Relaxed structures: P2/c InNbO4(010) on Fm-3m BaS(100)

4 cells of InNbO4(010) on 5 of BaS(100), with [001] along [01-3]; the film is strained by +4.3% and −2.0% in the plane and −1.4% along its normal. The learned potential PET-MAD placed the film on the substrate, for up to three pairs of terminations. DFT then relaxed up to 6 Å on each side of the interface, with the rest of the substrate held and the rest of the film rigid, and the same atoms of each slab alone.

The interface (30 Ba, 32 In, 32 Nb, 128 O and 30 S atoms), relaxed in r2SCAN+rVV10:
252
Lattice="4.517 9.034 0 -9.034 4.517 0 0 0 53.76" pbc="T T F"
Ba -2.255 2.259 6.894
S -9.032 4.519 6.901
S -4.515 4.519 6.901
S 0.002 4.519 6.901
Ba -6.772 6.776 6.894
Ba -2.255 6.776 6.894
Ba 2.262 6.776 6.894
S -4.515 9.036 6.901
S 0.002 9.036 6.901
Ba -2.255 11.293 6.894
S -2.257 2.264 10.026
Ba -9.03 4.521 10.035
Ba -4.513 4.521 10.035
Ba 0.004 4.521 10.035
S -6.774 6.781 10.026
S -2.257 6.781 10.026
S 2.26 6.781 10.026
Ba -4.513 9.038 10.035
Ba 0.004 9.038 10.035
S -2.257 11.298 10.026
S 0 0 13.243
Ba -2.259 2.259 13.243
S -4.517 4.517 13.243
S 0 4.517 13.243
Ba -6.775 6.776 13.243
Ba -2.259 6.776 13.243
Ba 2.259 6.776 13.243
S -4.517 9.034 13.243
S 0 9.034 13.243
Ba -2.258 11.293 13.243
Ba 0 0 16.437
S -2.259 2.259 16.437
Ba -4.517 4.517 16.437
Ba 0 4.517 16.437
S -6.775 6.776 16.437
S -2.259 6.776 16.437
S 2.259 6.776 16.437
Ba -4.517 9.034 16.437
Ba 0 9.034 16.437
S -2.258 11.293 16.437
Ba -2.238 2.287 19.613
S -4.58 4.544 19.606
Ba -6.812 6.779 19.645
Ba -2.253 6.773 19.583
Ba 2.304 6.768 19.646
S 0.073 9.003 19.608
Ba -2.27 11.259 19.612
S -9.029 4.514 19.673
S 0.066 4.549 19.692
S -4.572 8.997 19.693
S -2.293 2.345 22.632
S -2.25 6.768 22.573
S -2.206 11.198 22.629
Ba -4.561 4.421 22.77
Ba 0.061 9.122 22.774
Ba -9.024 4.512 22.975
Ba -0.198 4.626 22.991
Ba -4.296 8.913 22.99
S -7.043 6.784 23.218
S 2.55 6.758 23.223
O -5.259 3.818 25.324
O 0.782 9.715 25.326
O -0.722 1.244 25.392
O -1.644 5.06 25.441
O -5.694 8.064 25.449
O -2.826 8.472 25.441
O -3.758 12.29 25.394
O 1.227 5.456 25.455
In 3.145 6.572 25.674
In -7.618 6.964 25.673
In -3.497 4.396 26.33
In -0.976 9.134 26.339
Nb -6.807 3.527 26.417
Nb 2.33 10.006 26.418
Nb -0.216 5.448 26.576
Nb -4.254 8.081 26.573
O -6.935 5.428 26.956
O 2.461 8.105 26.958
O -2.555 2.781 27.093
O 0.229 3.54 27.063
O -4.095 6.198 27.066
O -0.374 7.331 27.066
O -4.703 9.988 27.061
O -1.922 10.752 27.091
O -5.142 3.904 28.067
O 0.665 9.627 28.069
O -0.98 1.322 28.209
O -1.507 5.087 28.22
O 1.309 5.915 28.209
O -5.78 7.617 28.207
O -2.962 8.444 28.218
O -3.496 12.21 28.208
Nb -1.103 3.197 28.703
Nb -5.613 5.747 28.668
Nb 1.141 7.784 28.67
Nb -3.37 10.335 28.702
In -4.495 2.25 29.31
In -9.012 4.508 29.443
In -2.236 6.766 29.374
In -6.753 9.023 29.409
O -2.634 3.19 29.828
O 0.411 3.428 29.8
O -7.116 5.544 29.775
O -4.098 5.796 29.812
O -0.374 7.736 29.812
O 2.644 7.988 29.776
O -4.883 10.103 29.799
O -1.839 10.343 29.826
O -0.719 1.23 31.11
O -5.236 3.488 31.11
O -1.495 5.524 31.109
O 1.54 5.747 31.11
O -6.012 7.783 31.109
O -2.977 8.005 31.11
O 0.763 10.041 31.109
O -3.754 12.3 31.109
In -3.366 4.507 31.519
In -7.883 6.766 31.519
In -1.108 9.024 31.519
In -5.625 11.283 31.519
Nb -2.237 1.119 32.232
Nb -6.754 3.377 32.232
Nb 0.022 5.636 32.232
Nb -4.495 7.894 32.232
O -2.486 3.008 32.729
O 0.272 3.746 32.727
O -7.003 5.266 32.729
O -4.245 6.005 32.727
O -0.228 7.525 32.729
O 2.53 8.263 32.727
O -4.745 9.783 32.729
O -1.987 10.522 32.727
O -0.859 1.487 33.869
O -5.376 3.745 33.869
O -1.358 5.266 33.869
O 1.4 6.004 33.869
O -5.875 7.525 33.869
O -3.117 8.262 33.869
O 0.901 9.783 33.869
O -3.616 12.042 33.869
Nb -1.108 3.377 34.364
Nb -5.625 5.636 34.364
Nb 1.15 7.894 34.364
Nb -3.367 10.153 34.364
In -4.495 2.248 35.078
In -9.012 4.506 35.078
In -2.236 6.765 35.078
In -6.753 9.024 35.078
O -2.625 3.269 35.487
O 0.41 3.489 35.486
O -7.142 5.527 35.487
O -4.107 5.747 35.486
O -0.367 7.785 35.487
O 2.669 8.006 35.486
O -4.884 10.044 35.487
O -1.848 10.264 35.486
O -0.719 1.23 36.81
O -5.236 3.488 36.81
O -1.495 5.524 36.809
O 1.54 5.747 36.81
O -6.012 7.783 36.809
O -2.977 8.005 36.81
O 0.763 10.041 36.809
O -3.754 12.3 36.809
In -3.366 4.507 37.219
In -7.883 6.766 37.219
In -1.108 9.024 37.219
In -5.625 11.283 37.219
Nb -2.237 1.119 37.932
Nb -6.754 3.377 37.932
Nb 0.022 5.636 37.932
Nb -4.495 7.894 37.932
O -2.486 3.008 38.429
O 0.272 3.746 38.427
O -7.003 5.266 38.429
O -4.245 6.005 38.427
O -0.228 7.525 38.429
O 2.53 8.263 38.427
O -4.745 9.783 38.429
O -1.987 10.522 38.427
O -0.859 1.487 39.569
O -5.376 3.745 39.569
O -1.358 5.266 39.569
O 1.4 6.004 39.569
O -5.875 7.525 39.569
O -3.117 8.262 39.569
O 0.901 9.783 39.569
O -3.616 12.042 39.569
Nb -1.108 3.377 40.064
Nb -5.625 5.636 40.064
Nb 1.15 7.894 40.064
Nb -3.367 10.153 40.064
In -4.495 2.248 40.778
In -9.012 4.506 40.778
In -2.236 6.765 40.778
In -6.753 9.024 40.778
O -2.625 3.269 41.187
O 0.41 3.489 41.186
O -7.142 5.527 41.187
O -4.107 5.747 41.186
O -0.367 7.785 41.187
O 2.669 8.006 41.186
O -4.884 10.044 41.187
O -1.848 10.264 41.186
O -0.714 1.232 42.487
O -5.231 3.49 42.487
O -1.5 5.522 42.487
O 1.545 5.749 42.487
O -6.016 7.78 42.487
O -2.972 8.007 42.487
O 0.759 10.039 42.487
O -3.758 12.297 42.487
In -3.366 4.508 42.923
In -7.883 6.767 42.923
In -1.108 9.025 42.923
In -5.625 11.284 42.923
Nb -2.236 1.121 43.588
Nb -6.753 3.379 43.588
Nb 0.023 5.638 43.588
Nb -4.494 7.896 43.588
O -2.502 2.989 44.116
O 0.288 3.768 44.115
O -7.019 5.248 44.116
O -4.229 6.027 44.115
O -0.243 7.506 44.116
O 2.546 8.285 44.115
O -4.76 9.765 44.116
O -1.971 10.544 44.115
O -0.819 1.526 45.241
O -5.336 3.785 45.241
O -1.394 5.23 45.242
O 1.44 6.043 45.241
O -5.911 7.489 45.242
O -3.077 8.302 45.241
O 0.864 9.747 45.242
O -3.653 12.005 45.242
Nb -1.104 3.379 45.827
Nb -5.621 5.637 45.827
Nb 1.154 7.896 45.827
Nb -3.363 10.154 45.827
In -4.491 2.251 46.279
In -9.008 4.51 46.279
In -2.232 6.768 46.279
In -6.75 9.027 46.279
O -2.62 3.051 46.874
O 0.412 3.708 46.872
O -7.137 5.309 46.874
O -4.104 5.966 46.872
O -0.362 7.568 46.874
O 2.671 8.225 46.872
O -4.879 9.826 46.874
O -1.846 10.483 46.872

The strained slab of P2/c InNbO4(010) alone (32 In, 32 Nb and 128 O atoms), relaxed in r2SCAN+rVV10:
192
Lattice="4.517 9.034 0 -9.034 4.517 0 0 0 34.56" pbc="T T F"
O -0.716 1.441 6.553
O -5.233 3.699 6.553
O -1.484 5.308 6.554
O 1.542 5.958 6.553
O -6.001 7.567 6.554
O -2.975 8.216 6.553
O 0.774 9.825 6.554
O -3.743 12.084 6.554
In -3.359 4.503 7.144
In -7.876 6.762 7.144
In -1.1 9.02 7.144
In -5.617 11.279 7.144
Nb -2.229 1.116 7.601
Nb -6.747 3.374 7.601
Nb 0.029 5.633 7.601
Nb -4.488 7.891 7.601
O -2.523 2.968 8.195
O 0.323 3.781 8.195
O -7.04 5.226 8.195
O -4.194 6.039 8.195
O -0.264 7.485 8.195
O 2.582 8.298 8.195
O -4.781 9.743 8.195
O -1.935 10.556 8.195
O -0.83 1.506 9.305
O -5.347 3.764 9.305
O -1.368 5.242 9.305
O 1.429 6.023 9.305
O -5.885 7.501 9.305
O -3.088 8.282 9.305
O 0.89 9.759 9.305
O -3.627 12.018 9.305
Nb -1.099 3.374 9.833
Nb -5.616 5.632 9.833
Nb 1.16 7.891 9.833
Nb -3.357 10.149 9.833
In -4.486 2.245 10.502
In -9.003 4.504 10.502
In -2.228 6.762 10.502
In -6.745 9.021 10.502
O -2.619 3.258 10.94
O 0.422 3.49 10.939
O -7.136 5.516 10.94
O -4.095 5.748 10.939
O -0.361 7.775 10.94
O 2.681 8.007 10.939
O -4.878 10.033 10.94
O -1.836 10.265 10.939
O -0.709 1.227 12.242
O -5.226 3.485 12.242
O -1.485 5.521 12.24
O 1.55 5.744 12.242
O -6.002 7.78 12.24
O -2.967 8.002 12.242
O 0.773 10.038 12.24
O -3.744 12.297 12.24
In -3.356 4.504 12.65
In -7.873 6.763 12.65
In -1.098 9.021 12.65
In -5.615 11.28 12.65
Nb -2.227 1.116 13.363
Nb -6.744 3.374 13.363
Nb 0.032 5.633 13.363
Nb -4.485 7.891 13.363
O -2.476 3.005 13.86
O 0.282 3.743 13.859
O -6.993 5.263 13.86
O -4.235 6.002 13.859
O -0.218 7.522 13.86
O 2.54 8.26 13.859
O -4.735 9.78 13.86
O -1.977 10.519 13.859
O -0.849 1.484 15
O -5.365 3.742 15
O -1.348 5.263 15
O 1.41 6.001 15
O -5.865 7.522 15
O -3.107 8.259 15
O 0.911 9.78 15
O -3.606 12.039 15
Nb -1.098 3.374 15.495
Nb -5.615 5.633 15.495
Nb 1.161 7.891 15.495
Nb -3.356 10.149 15.495
In -4.485 2.245 16.209
In -9.002 4.503 16.209
In -2.226 6.762 16.209
In -6.743 9.021 16.209
O -2.615 3.265 16.618
O 0.42 3.486 16.617
O -7.132 5.524 16.618
O -4.096 5.744 16.617
O -0.356 7.783 16.618
O 2.679 8.003 16.617
O -4.873 10.041 16.618
O -1.838 10.261 16.617
O -0.709 1.227 17.942
O -5.226 3.485 17.942
O -1.485 5.521 17.94
O 1.55 5.744 17.942
O -6.002 7.78 17.94
O -2.967 8.002 17.942
O 0.773 10.038 17.94
O -3.744 12.297 17.94
In -3.356 4.504 18.35
In -7.873 6.763 18.35
In -1.098 9.021 18.35
In -5.615 11.28 18.35
Nb -2.227 1.116 19.063
Nb -6.744 3.374 19.063
Nb 0.032 5.633 19.063
Nb -4.485 7.891 19.063
O -2.476 3.005 19.56
O 0.282 3.743 19.558
O -6.993 5.263 19.56
O -4.235 6.002 19.558
O -0.218 7.522 19.56
O 2.54 8.26 19.558
O -4.735 9.78 19.56
O -1.977 10.519 19.558
O -0.849 1.484 20.7
O -5.365 3.742 20.7
O -1.348 5.263 20.7
O 1.41 6.001 20.7
O -5.865 7.522 20.7
O -3.107 8.259 20.7
O 0.911 9.78 20.7
O -3.606 12.039 20.7
Nb -1.098 3.374 21.195
Nb -5.615 5.633 21.195
Nb 1.161 7.891 21.195
Nb -3.356 10.149 21.195
In -4.485 2.245 21.909
In -9.002 4.503 21.909
In -2.226 6.762 21.909
In -6.743 9.021 21.909
O -2.615 3.265 22.318
O 0.42 3.486 22.317
O -7.132 5.524 22.318
O -4.096 5.744 22.317
O -0.356 7.783 22.318
O 2.679 8.003 22.317
O -4.873 10.041 22.318
O -1.838 10.261 22.317
O -0.704 1.229 23.618
O -5.221 3.487 23.618
O -1.489 5.519 23.618
O 1.555 5.746 23.618
O -6.006 7.777 23.618
O -2.962 8.004 23.618
O 0.769 10.036 23.618
O -3.748 12.294 23.618
In -3.356 4.505 24.054
In -7.873 6.764 24.054
In -1.097 9.022 24.054
In -5.614 11.281 24.054
Nb -2.226 1.118 24.719
Nb -6.743 3.376 24.719
Nb 0.033 5.635 24.719
Nb -4.484 7.893 24.719
O -2.492 2.986 25.247
O 0.298 3.765 25.246
O -7.009 5.245 25.247
O -4.219 6.024 25.246
O -0.233 7.503 25.247
O 2.556 8.282 25.246
O -4.75 9.762 25.247
O -1.961 10.541 25.246
O -0.808 1.523 26.373
O -5.325 3.782 26.373
O -1.384 5.227 26.373
O 1.45 6.04 26.373
O -5.901 7.486 26.373
O -3.067 8.299 26.373
O 0.875 9.744 26.373
O -3.642 12.002 26.373
Nb -1.094 3.376 26.959
Nb -5.611 5.634 26.959
Nb 1.164 7.893 26.959
Nb -3.353 10.151 26.959
In -4.481 2.248 27.411
In -8.998 4.507 27.411
In -2.222 6.765 27.411
In -6.739 9.024 27.411
O -2.61 3.048 28.006
O 0.423 3.705 28.003
O -7.127 5.306 28.006
O -4.094 5.963 28.003
O -0.351 7.565 28.006
O 2.681 8.222 28.003
O -4.869 9.823 28.006
O -1.836 10.48 28.003
